Relaxed structures from a DFT study of the fcc Cu(111) / 7 atomic planes of N-terminated rock-salt TaN(111) / fcc Cu(111) junction

They can include metastable forms and reference structures, such as a clean host or a free molecule. Learned potentials proposed many of the starting structures, and made any amorphous part.

The stack (Cu130N36Ta27), relaxed in r2SCAN under constraints:
193
Lattice="9.1866 0 0 -4.5933 7.9558 0 0 0 41" pbc="T T F"
Cu 5.3 0.204 6.5
Cu 2.827 0.816 6.5
Cu 0.353 1.428 6.5
Cu 7.067 2.04 6.5
Cu 4.593 2.652 6.5
Cu 2.12 3.264 6.5
Cu -0.353 3.876 6.5
Cu 6.36 4.488 6.5
Cu 3.887 5.1 6.5
Cu 1.413 5.712 6.5
Cu -1.06 6.324 6.5
Cu -3.533 6.936 6.5
Cu 3.18 7.548 6.5
Cu 1.413 0.408 8.553
Cu 8.127 1.02 8.553
Cu 5.653 1.632 8.553
Cu 3.18 2.244 8.553
Cu 0.707 2.856 8.553
Cu -1.767 3.468 8.553
Cu 4.947 4.08 8.553
Cu 2.473 4.692 8.553
Cu 0 5.304 8.553
Cu -2.473 5.916 8.553
Cu 4.24 6.528 8.553
Cu 1.767 7.14 8.553
Cu -0.707 7.752 8.553
Cu 6.705 0.606 10.588
Cu 4.234 1.236 10.592
Cu 1.762 1.835 10.604
Cu -0.702 2.436 10.595
Cu 6.009 3.057 10.595
Cu 3.529 3.672 10.605
Cu 1.056 4.277 10.603
Cu -1.411 4.892 10.597
Cu 5.292 5.501 10.598
Cu 2.812 6.112 10.598
Cu 0.343 6.734 10.598
Cu -2.126 7.345 10.6
Cu 4.582 7.946 10.595
Cu 5.281 0.237 12.642
Cu 7.078 2.013 12.636
Cu 6.365 4.485 12.64
Cu -3.555 6.927 12.644
Cu 3.136 7.541 12.648
Cu 2.846 0.832 12.652
Cu 0.358 1.384 12.663
Cu 4.618 2.688 12.669
Cu 2.127 3.262 12.673
Cu -0.359 3.833 12.657
Cu 3.854 5.123 12.668
Cu 1.362 5.702 12.663
Cu -1.076 6.324 12.651
Cu 1.538 0.363 14.674
Cu 8.133 1.002 14.717
Cu 5.686 1.646 14.713
Cu 3.276 2.273 14.68
Cu 0.736 2.76 14.661
Cu -1.836 3.399 14.664
Cu 4.913 4.22 14.687
Cu 2.398 4.732 14.685
Cu -0.13 5.186 14.689
Cu -2.516 5.911 14.662
Cu 4.18 6.644 14.695
Cu 1.677 7.139 14.661
Cu -0.653 7.708 14.686
N 6.783 2.254 16.384
N 5.345 4.945 16.529
N -2.364 7.598 16.504
N 0.707 7.573 16.481
N 3.81 7.608 16.529
N 0.682 2.323 16.575
N 3.771 2.306 16.604
N 2.239 4.93 16.637
N -0.803 5.001 16.576
Ta 2.213 1.399 17.406
Ta 3.853 4.107 17.546
Ta 2.273 6.792 17.48
Ta 6.917 3.903 17.592
Ta 0.627 4.057 17.6
Ta 5.321 1.364 17.746
Ta 8.268 1.51 17.702
Ta 5.296 6.71 17.734
Ta -0.804 6.786 17.691
N 3.605 0.58 18.847
N -2.378 5.767 18.825
N 5.29 3.323 18.938
N 3.659 5.755 18.892
N 6.942 0.376 18.965
N 0.791 0.642 18.953
N 2.26 3.178 18.992
N 0.782 5.799 18.977
N -0.672 3.297 19.061
Ta 6.874 2.296 20.048
Ta 3.884 2.205 20.137
Ta 0.674 7.684 20.119
Ta 5.3 5.086 20.248
Ta -0.93 5.161 20.241
Ta -2.295 7.541 20.241
Ta 3.945 7.465 20.182
Ta 0.797 2.352 20.402
Ta 2.311 4.913 20.376
N 8.315 1.358 21.397
N 2.378 1.369 21.519
N 5.412 1.463 21.477
N 3.958 3.941 21.456
N 6.85 4.027 21.476
N 0.624 4.239 21.486
N 2.234 6.817 21.463
N -0.653 6.823 21.585
N -3.777 6.867 21.642
Ta 2.303 3.316 22.72
Ta 3.851 5.81 22.693
Ta -2.255 5.891 22.748
Ta -0.655 3.143 22.777
Ta 3.778 0.535 22.908
Ta 6.982 0.576 22.869
Ta 0.695 0.739 22.865
Ta 5.351 3.274 22.943
Ta 0.812 5.784 22.94
N 3.855 2.338 23.838
N 6.897 2.338 23.824
N 0.79 7.66 23.819
N -0.763 5.003 23.933
N 5.405 4.997 23.909
N 3.835 7.598 23.876
N -2.312 7.654 23.929
N 2.344 5.024 24.001
N 0.855 2.397 24.06
Cu 1.895 3.086 25.721
Cu -0.59 3.767 25.713
Cu 3.61 4.998 25.719
Cu -1.246 6.077 25.748
Cu 3.091 7.511 25.748
Cu 5.171 0.002 25.759
Cu 2.663 0.522 25.761
Cu 0.217 1.349 25.776
Cu 6.844 1.98 25.764
Cu 4.304 2.451 25.76
Cu 6.002 4.375 25.759
Cu 1.265 5.558 25.78
Cu -3.719 6.799 25.791
Cu 6.523 0.482 27.773
Cu 4.053 1.052 27.776
Cu 1.614 1.675 27.79
Cu -0.903 2.306 27.775
Cu 5.769 2.91 27.778
Cu 3.312 3.544 27.76
Cu 0.849 4.125 27.779
Cu -1.655 4.712 27.775
Cu 5.057 5.373 27.793
Cu 2.624 6.019 27.788
Cu 0.147 6.565 27.779
Cu -2.304 7.156 27.804
Cu 4.42 7.84 27.8
Cu 1.22 0.255 29.846
Cu 7.922 0.871 29.843
Cu 5.451 1.48 29.841
Cu 2.988 2.098 29.838
Cu 0.508 2.7 29.835
Cu 7.213 3.307 29.837
Cu 4.737 3.929 29.839
Cu 2.267 4.546 29.832
Cu -0.21 5.147 29.834
Cu -2.679 5.756 29.842
Cu 4.034 6.383 29.846
Cu 1.557 6.994 29.84
Cu -0.904 7.6 29.845
Cu 5.099 0.054 31.884
Cu 2.626 0.666 31.884
Cu 0.153 1.278 31.884
Cu 6.866 1.89 31.884
Cu 4.393 2.502 31.884
Cu 1.919 3.114 31.884
Cu -0.554 3.726 31.884
Cu 6.159 4.338 31.884
Cu 3.686 4.95 31.884
Cu 1.213 5.562 31.884
Cu -1.261 6.174 31.884
Cu -3.734 6.786 31.884
Cu 2.979 7.398 31.884
Cu 6.513 0.462 33.937
Cu 4.039 1.074 33.937
Cu 1.566 1.686 33.937
Cu -0.907 2.298 33.937
Cu 5.806 2.91 33.937
Cu 3.333 3.522 33.937
Cu 0.859 4.134 33.937
Cu -1.614 4.746 33.937
Cu 5.099 5.358 33.937
Cu 2.626 5.97 33.937
Cu 0.153 6.582 33.937
Cu -2.321 7.194 33.937
Cu 4.393 7.806 33.937

The stack (Cu130N36Ta27), relaxed in r2SCAN under constraints:
193
Lattice="9.1866 0 0 -4.5933 7.9558 0 0 0 41" pbc="T T F"
Cu 5.3 0.204 6.5
Cu 2.827 0.816 6.5
Cu 0.353 1.428 6.5
Cu 7.067 2.04 6.5
Cu 4.593 2.652 6.5
Cu 2.12 3.264 6.5
Cu -0.353 3.876 6.5
Cu 6.36 4.488 6.5
Cu 3.887 5.1 6.5
Cu 1.413 5.712 6.5
Cu -1.06 6.324 6.5
Cu -3.533 6.936 6.5
Cu 3.18 7.548 6.5
Cu 1.413 0.408 8.553
Cu 8.127 1.02 8.553
Cu 5.653 1.632 8.553
Cu 3.18 2.244 8.553
Cu 0.707 2.856 8.553
Cu -1.767 3.468 8.553
Cu 4.947 4.08 8.553
Cu 2.473 4.692 8.553
Cu 0 5.304 8.553
Cu -2.473 5.916 8.553
Cu 4.24 6.528 8.553
Cu 1.767 7.14 8.553
Cu -0.707 7.752 8.553
Cu 0 0.01 10.596
Cu 6.712 0.617 10.608
Cu 4.244 1.217 10.599
Cu 1.77 1.83 10.594
Cu -0.711 2.445 10.603
Cu 5.999 3.056 10.607
Cu 3.532 3.67 10.597
Cu 1.057 4.281 10.597
Cu -1.426 4.886 10.592
Cu 5.292 5.509 10.59
Cu 2.825 6.132 10.593
Cu 0.346 6.728 10.598
Cu -2.121 7.339 10.587
Cu 2.839 0.782 12.645
Cu 2.122 3.247 12.641
Cu -0.375 3.887 12.647
Cu 3.867 5.113 12.638
Cu 1.418 5.723 12.631
Cu -1.094 6.3 12.643
Cu -3.536 6.946 12.633
Cu 5.322 0.183 12.671
Cu 0.37 1.458 12.667
Cu 7.058 2.062 12.681
Cu 4.57 2.621 12.67
Cu 6.304 4.502 12.661
Cu 3.21 7.588 12.665
Cu 2.455 4.654 14.64
Cu 0.024 5.362 14.643
Cu 1.393 0.393 14.675
Cu 8.184 1.122 14.704
Cu 5.657 1.596 14.69
Cu 3.08 2.122 14.696
Cu 0.668 2.963 14.699
Cu -1.846 3.577 14.663
Cu 4.815 4.011 14.672
Cu -2.514 5.956 14.736
Cu 4.295 6.505 14.674
Cu 1.921 7.114 14.69
Cu -0.66 7.687 14.663
N -3.541 6.748 16.417
N 1.028 4.073 16.497
N 4.06 4.118 16.524
N -0.499 6.793 16.472
N 5.613 1.432 16.65
N -0.502 1.479 16.615
N 2.528 1.488 16.567
N -1.998 4.105 16.562
N 2.522 6.744 16.581
Ta 5.609 3.268 17.422
Ta 0.919 5.837 17.546
Ta 1.005 0.427 17.632
Ta 7.208 0.517 17.568
Ta 3.986 0.55 17.559
Ta -0.515 3.281 17.647
Ta 2.586 3.262 17.713
Ta 4.151 5.965 17.678
Ta -1.992 5.892 17.78
N 4.161 2.305 18.92
N 5.499 4.826 18.871
N 2.506 4.994 18.852
N 0.987 2.328 18.978
N 7.106 2.347 18.96
N -0.312 4.902 18.977
N 1.048 7.702 18.969
N 4.008 7.777 19.009
N -2.012 7.852 18.997
Ta -2.03 4.267 20.091
Ta -3.555 6.74 20.053
Ta -0.538 6.719 20.08
Ta 2.586 6.617 20.16
Ta 4.028 4.103 20.271
Ta -0.563 1.526 20.382
Ta 5.605 1.561 20.352
Ta 2.538 1.661 20.361
Ta 1.194 4.022 20.366
N 7.042 0.442 21.448
N 1.065 0.515 21.403
N -0.532 3.356 21.424
N 4.082 0.496 21.467
N 5.689 3.46 21.504
N -2.094 5.931 21.482
N 4.208 5.934 21.516
N 0.991 5.955 21.464
N 2.042 2.963 22.048
Ta 7.173 2.327 22.662
Ta 4.047 2.428 22.655
Ta 2.563 4.961 22.664
Ta 4.049 7.801 22.726
Ta -0.493 5.02 22.753
Ta -1.995 7.71 22.834
Ta 1.117 7.779 22.981
Ta 5.589 5.023 23.072
N -2.006 4.163 23.832
N -0.482 6.789 23.819
N -3.549 6.858 23.832
N -0.553 1.497 23.931
N 5.619 1.551 23.908
Ta 1.126 2.46 23.853
N 4.04 4.154 23.91
N 2.607 6.814 23.883
N 2.762 1.36 24.02
N 0.976 4.408 24.059
Cu 7.629 1.798 25.822
Cu 5.128 2.295 25.772
Cu -2.312 4.241 25.788
Cu 4.311 4.698 25.81
Cu 1.852 5.446 25.775
Cu -0.624 6.212 25.79
Cu -3.201 6.682 25.797
Cu 3.529 7.233 25.795
Cu 3.171 0.625 25.873
Cu 1.154 7.924 25.929
Cu 0.161 3.71 26.017
Cu 2.553 2.972 26.116
Cu 0.754 1.166 26.162
Cu 5.397 3.812 27.835
Cu -2.029 5.65 27.82
Cu 4.677 6.257 27.839
Cu 6.123 1.392 27.899
Cu -1.334 3.212 27.901
Cu 2.922 4.482 27.942
Cu 0.435 5.119 27.933
Cu 2.196 6.87 27.898
Cu -0.279 7.516 27.898
Cu 1.879 0.098 27.972
Cu 8.505 0.706 27.975
Cu 3.684 1.974 27.964
Cu 1.131 2.62 28.061
Cu 5.743 5.256 29.929
Cu 7.132 0.355 29.992
Cu 4.689 0.963 29.986
Cu 2.221 1.572 29.997
Cu -0.293 2.185 30
Cu 6.433 2.814 29.962
Cu 3.979 3.431 29.972
Cu 1.505 4.056 30
Cu -0.978 4.638 29.958
Cu 3.279 5.887 29.974
Cu 0.795 6.49 29.981
Cu -1.665 7.062 29.977
Cu -4.152 7.693 29.979
Cu 3.263 0.562 32.022
Cu 0.79 1.174 32.022
Cu 7.503 1.786 32.022
Cu 5.03 2.398 32.022
Cu 2.556 3.01 32.022
Cu 0.083 3.622 32.022
Cu -2.39 4.234 32.022
Cu 4.323 4.846 32.022
Cu 1.85 5.458 32.022
Cu -0.624 6.07 32.022
Cu -3.097 6.682 32.022
Cu 3.616 7.294 32.022
Cu 1.143 7.906 32.022
Cu 1.85 0.154 34.076
Cu 8.563 0.766 34.076
Cu 6.09 1.378 34.076
Cu 3.616 1.99 34.076
Cu 1.143 2.602 34.076
Cu -1.33 3.214 34.076
Cu 5.383 3.826 34.076
Cu 2.91 4.438 34.076
Cu 0.436 5.05 34.076
Cu -2.037 5.662 34.076
Cu 4.676 6.274 34.076
Cu 2.203 6.886 34.076
Cu -0.27 7.498 34.076

The stack (Cu130N36Ta27), relaxed in r2SCAN under constraints:
193
Lattice="9.1866 0 0 -4.5933 7.9558 0 0 0 41" pbc="T T F"
Cu 5.3 0.204 6.5
Cu 2.827 0.816 6.5
Cu 0.353 1.428 6.5
Cu 7.067 2.04 6.5
Cu 4.593 2.652 6.5
Cu 2.12 3.264 6.5
Cu -0.353 3.876 6.5
Cu 6.36 4.488 6.5
Cu 3.887 5.1 6.5
Cu 1.413 5.712 6.5
Cu -1.06 6.324 6.5
Cu -3.533 6.936 6.5
Cu 3.18 7.548 6.5
Cu 1.413 0.408 8.553
Cu 8.127 1.02 8.553
Cu 5.653 1.632 8.553
Cu 3.18 2.244 8.553
Cu 0.707 2.856 8.553
Cu -1.767 3.468 8.553
Cu 4.947 4.08 8.553
Cu 2.473 4.692 8.553
Cu 0 5.304 8.553
Cu -2.473 5.916 8.553
Cu 4.24 6.528 8.553
Cu 1.767 7.14 8.553
Cu -0.707 7.752 8.553
Cu 0.01 0.001 10.596
Cu 6.72 0.61 10.598
Cu 4.237 1.216 10.6
Cu 1.759 1.828 10.591
Cu -0.709 2.451 10.605
Cu 6.001 3.058 10.607
Cu 3.526 3.66 10.594
Cu 1.047 4.283 10.589
Cu -1.423 4.903 10.603
Cu 5.297 5.507 10.599
Cu 2.83 6.114 10.587
Cu 0.348 6.739 10.593
Cu -2.125 7.341 10.6
Cu 2.061 3.256 12.63
Cu 3.878 5.054 12.639
Cu 1.413 5.728 12.617
Cu 3.224 7.514 12.632
Cu 5.333 0.225 12.658
Cu 2.806 0.817 12.657
Cu 0.341 1.427 12.67
Cu 7.07 2.042 12.659
Cu 4.567 2.623 12.662
Cu -0.379 3.918 12.665
Cu 6.346 4.492 12.664
Cu -1.047 6.357 12.667
Cu -3.521 6.916 12.675
Cu 2.42 4.68 14.621
Cu 1.832 7.138 14.638
Cu 1.384 0.373 14.689
Cu 8.1 0.936 14.664
Cu 5.665 1.677 14.742
Cu 3.043 2.305 14.668
Cu 0.556 2.871 14.699
Cu -1.781 3.477 14.694
Cu 4.935 4.016 14.685
Cu 0.077 5.395 14.701
Cu -2.364 5.901 14.703
Cu 4.292 6.373 14.683
Cu -0.659 7.874 14.661
N 5.817 2.941 16.417
N 7.379 0.329 16.462
N 2.744 3.006 16.525
N 1.188 5.604 16.499
N 1.191 0.306 16.65
N 4.305 0.281 16.566
N -0.3 3.011 16.561
N -1.818 5.633 16.616
N 4.253 5.647 16.572
Ta 2.781 1.232 17.396
Ta 2.662 6.579 17.532
Ta -0.383 1.282 17.562
Ta -1.975 3.804 17.629
Ta -3.392 6.419 17.581
Ta 4.399 3.848 17.675
Ta 1.266 3.853 17.712
Ta -0.269 6.546 17.663
Ta 5.854 1.172 17.779
N 2.732 4.786 18.846
N 1.228 2.005 18.916
N 4.079 2.097 18.859
N 7.537 2.174 19
N -0.339 4.762 18.978
N 5.89 4.867 19.02
N 1.248 7.179 18.978
N -1.859 7.441 18.955
N 4.341 7.398 18.971
Ta 7.296 0.327 20.08
Ta 4.424 0.389 20.099
Ta 5.804 2.949 20.057
Ta 4.169 5.524 20.162
Ta 1.31 0.381 20.349
Ta 2.724 3.015 20.261
Ta -0.142 3.091 20.364
Ta 1.236 5.431 20.363
Ta -1.802 5.715 20.381
N -1.869 3.793 21.402
N -3.536 6.532 21.444
N -0.208 6.587 21.431
N -0.377 1.17 21.467
N 2.994 1.26 21.507
N 5.839 1.286 21.486
N 4.395 3.779 21.516
N 2.804 6.578 21.467
N 0.743 4.17 22.044
Ta 1.278 2.165 22.653
Ta 2.73 4.716 22.665
Ta 5.935 4.852 22.726
Ta -1.842 7.364 22.667
Ta 1.25 7.401 22.745
Ta 7.424 2.077 22.842
Ta 4.447 7.378 22.978
Ta 4.298 2.13 23.073
N 4.346 0.322 23.834
N 7.389 0.31 23.828
N 5.911 3.006 23.831
Ta -0.152 4.716 23.846
N 1.303 0.369 23.908
N 2.769 3.035 23.907
N 4.358 5.604 23.876
N -1.829 5.685 23.936
N -0.287 2.751 24.021
N 1.462 5.816 24.057
Cu 6.779 0.163 25.793
Cu 4.236 0.642 25.787
Cu 1.671 1.181 25.772
Cu 5.902 2.632 25.796
Cu 3.342 3.09 25.81
Cu 5.133 5.04 25.784
Cu 2.739 5.593 25.783
Cu -2.11 6.734 25.822
Cu -0.755 2.041 25.872
Cu 4.551 7.439 25.931
Cu 0.396 6.191 26.025
Cu 0.962 3.75 26.12
Cu -1.503 4.415 26.145
Cu 5.591 1.107 27.82
Cu 3.118 1.709 27.834
Cu 4.876 3.557 27.835
Cu 8.079 0.522 27.9
Cu 2.458 4.185 27.943
Cu 4.161 6.008 27.895
Cu 1.763 6.66 27.936
Cu -0.772 7.242 27.904
Cu -3.213 7.825 27.9
Cu 0.67 2.271 27.965
Cu 7.333 2.905 27.965
Cu -2.614 5.42 27.969
Cu -0.054 4.804 28.059
Cu 4.541 2.129 29.928
Cu 2.77 0.311 29.961
Cu 0.297 0.894 29.987
Cu 6.996 1.496 29.975
Cu 2.078 2.744 29.973
Cu -0.41 3.337 29.996
Cu 6.298 3.96 29.976
Cu 3.856 4.578 29.973
Cu 1.38 5.199 29.998
Cu -1.136 5.82 29.998
Cu -3.601 6.428 29.99
Cu 3.135 7.031 29.98
Cu 0.646 7.643 29.958
Cu 6.662 0.094 32.021
Cu 4.189 0.706 32.021
Cu 1.715 1.318 32.021
Cu -0.758 1.93 32.021
Cu 5.955 2.542 32.021
Cu 3.482 3.154 32.021
Cu 1.009 3.766 32.021
Cu -1.465 4.378 32.021
Cu 5.249 4.99 32.021
Cu 2.775 5.602 32.021
Cu 0.302 6.214 32.021
Cu -2.171 6.826 32.021
Cu 4.542 7.438 32.021
Cu 8.075 0.502 34.075
Cu 5.602 1.114 34.075
Cu 3.129 1.726 34.075
Cu 0.655 2.338 34.075
Cu 7.369 2.95 34.075
Cu 4.895 3.562 34.075
Cu 2.422 4.174 34.075
Cu -0.051 4.786 34.075
Cu -2.524 5.398 34.075
Cu 4.189 6.01 34.075
Cu 1.715 6.622 34.075
Cu -0.758 7.234 34.075
Cu -3.231 7.846 34.075

The stack (Cu129N36Ta27), relaxed in r2SCAN under constraints:
192
Lattice="9.1866 0 0 -4.5933 7.9558 0 0 0 41" pbc="T T F"
Cu 5.3 0.204 6.5
Cu 2.827 0.816 6.5
Cu 0.353 1.428 6.5
Cu 7.067 2.04 6.5
Cu 4.593 2.652 6.5
Cu 2.12 3.264 6.5
Cu -0.353 3.876 6.5
Cu 6.36 4.488 6.5
Cu 3.887 5.1 6.5
Cu 1.413 5.712 6.5
Cu -1.06 6.324 6.5
Cu -3.533 6.936 6.5
Cu 3.18 7.548 6.5
Cu 1.413 0.408 8.553
Cu 8.127 1.02 8.553
Cu 5.653 1.632 8.553
Cu 3.18 2.244 8.553
Cu 0.707 2.856 8.553
Cu -1.767 3.468 8.553
Cu 4.947 4.08 8.553
Cu 2.473 4.692 8.553
Cu 0 5.304 8.553
Cu -2.473 5.916 8.553
Cu 4.24 6.528 8.553
Cu 1.767 7.14 8.553
Cu -0.707 7.752 8.553
Cu 6.713 0.607 10.614
Cu 4.249 1.216 10.6
Cu 1.768 1.816 10.594
Cu -0.721 2.437 10.595
Cu 6.013 3.063 10.602
Cu 3.536 3.667 10.596
Cu 1.05 4.271 10.589
Cu -1.434 4.909 10.584
Cu 5.303 5.523 10.59
Cu 2.813 6.119 10.596
Cu 0.349 6.725 10.601
Cu -2.117 7.343 10.596
Cu 4.586 7.949 10.6
Cu 0.338 1.437 12.639
Cu 4.598 2.627 12.646
Cu 2.135 3.218 12.615
Cu -0.449 3.91 12.596
Cu 3.91 5.128 12.607
Cu 5.311 0.165 12.682
Cu 2.881 0.819 12.663
Cu 7.04 2.029 12.702
Cu 6.316 4.511 12.673
Cu 1.382 5.674 12.651
Cu -1.065 6.322 12.672
Cu -3.498 6.995 12.674
Cu 3.196 7.533 12.683
Cu 0.588 3.001 14.506
Cu 2.542 4.649 14.536
Cu 4.88 4 14.65
Cu 1.508 0.637 14.666
Cu 8.135 1.038 14.703
Cu 5.569 1.506 14.704
Cu -1.925 3.479 14.714
Cu -2.466 5.943 14.713
Cu 4.383 6.54 14.705
Cu 1.856 7.03 14.69
Cu -0.718 7.669 14.718
Cu -0.042 5.311 14.788
N 3.779 3.886 16.334
N 0.317 3.844 16.417
N 2.063 1.044 16.55
N -0.98 6.438 16.521
N 5.092 1.146 16.609
Ta 2.081 2.976 16.627
N 6.682 3.762 16.634
N 2.046 6.427 16.566
N 5.091 6.432 16.579
N 8.206 1.134 16.669
Ta 6.639 0.22 17.472
Ta 5.12 2.96 17.559
Ta 0.599 0.146 17.679
Ta 3.547 0.136 17.695
Ta -0.968 2.923 17.665
Ta -2.522 5.665 17.722
Ta 0.602 5.521 17.795
Ta 3.518 5.528 17.78
N 2.045 4.045 18.396
N 5.168 4.523 18.936
N 0.438 2 19.045
N 6.66 1.952 18.984
N -1.05 4.555 18.996
N 3.539 7.437 18.992
N 0.598 7.452 18.985
N 3.663 1.965 19.066
N -2.554 7.461 19.072
Ta 0.688 3.875 20.12
Ta 3.424 3.863 20.061
Ta 5.115 6.319 20.092
Ta -1.016 6.404 20.088
Ta 2.053 6.355 20.175
Ta 1.983 1.284 20.309
Ta 5.193 1.21 20.407
Ta 8.173 1.153 20.437
Ta 6.615 3.676 20.364
N 0.569 0.104 21.446
N 3.599 0.211 21.494
N -0.879 3.081 21.498
N 4.946 3.074 21.491
N -2.517 5.571 21.455
N 0.43 5.638 21.526
N 3.664 5.605 21.504
N 6.62 0.068 21.562
N 2.089 2.949 21.567
Ta 6.608 2.068 22.686
Ta 2.069 4.704 22.688
Ta 0.46 1.967 22.774
Ta 3.71 2.07 22.854
Ta 5.091 4.673 22.893
Ta -2.571 7.453 22.851
Ta 3.635 7.512 22.871
Ta -0.939 4.645 22.953
Ta 0.607 7.373 22.987
N -1.026 6.465 23.801
N 5.146 6.462 23.847
N 2.098 1.201 23.868
N 0.559 3.802 23.922
N 6.649 3.85 23.867
N 2.098 6.437 23.916
N 5.112 1.158 24.007
N 8.155 1.213 24.042
N 3.596 3.828 23.969
Cu 7.039 1.939 25.727
Cu 5.201 0.209 25.811
Cu 2.6 0.786 25.765
Cu 0.205 1.369 25.779
Cu 4.5 2.527 25.788
Cu 2.032 3.23 25.782
Cu -0.305 3.883 25.766
Cu 6.376 4.324 25.774
Cu 3.85 4.905 25.774
Cu 1.434 5.758 25.762
Cu -1.115 6.315 25.762
Cu -3.652 6.764 25.765
Cu 3.128 7.461 25.808
Cu 1.308 0.306 27.786
Cu 8.05 0.936 27.828
Cu 5.611 1.592 27.813
Cu 3.103 2.175 27.807
Cu 0.649 2.771 27.808
Cu -1.783 3.389 27.788
Cu 4.908 3.998 27.806
Cu 2.397 4.63 27.808
Cu -0.051 5.264 27.783
Cu -2.53 5.828 27.772
Cu 4.157 6.421 27.8
Cu 1.677 7.098 27.823
Cu -0.804 7.709 27.787
Cu -1.478 4.83 29.848
Cu -2.193 7.271 29.847
Cu 6.638 0.547 29.87
Cu 4.171 1.16 29.854
Cu 1.698 1.757 29.856
Cu -0.772 2.377 29.863
Cu 5.948 2.999 29.863
Cu 3.466 3.606 29.854
Cu 0.988 4.215 29.855
Cu 5.234 5.439 29.854
Cu 2.75 6.052 29.863
Cu 0.273 6.668 29.858
Cu 4.521 7.876 29.861
Cu 5.227 0.133 31.901
Cu 2.753 0.745 31.901
Cu 0.28 1.357 31.901
Cu 6.993 1.969 31.901
Cu 4.52 2.581 31.901
Cu 2.047 3.193 31.901
Cu -0.427 3.805 31.901
Cu 6.287 4.417 31.901
Cu 3.813 5.029 31.901
Cu 1.34 5.641 31.901
Cu -1.133 6.253 31.901
Cu -3.607 6.865 31.901
Cu 3.107 7.477 31.901
Cu 1.34 0.337 33.954
Cu 8.053 0.949 33.954
Cu 5.58 1.561 33.954
Cu 3.107 2.173 33.954
Cu 0.633 2.785 33.954
Cu -1.84 3.397 33.954
Cu 4.873 4.009 33.954
Cu 2.4 4.621 33.954
Cu -0.073 5.233 33.954
Cu -2.547 5.845 33.954
Cu 4.167 6.457 33.954
Cu 1.693 7.069 33.954
Cu -0.78 7.681 33.954
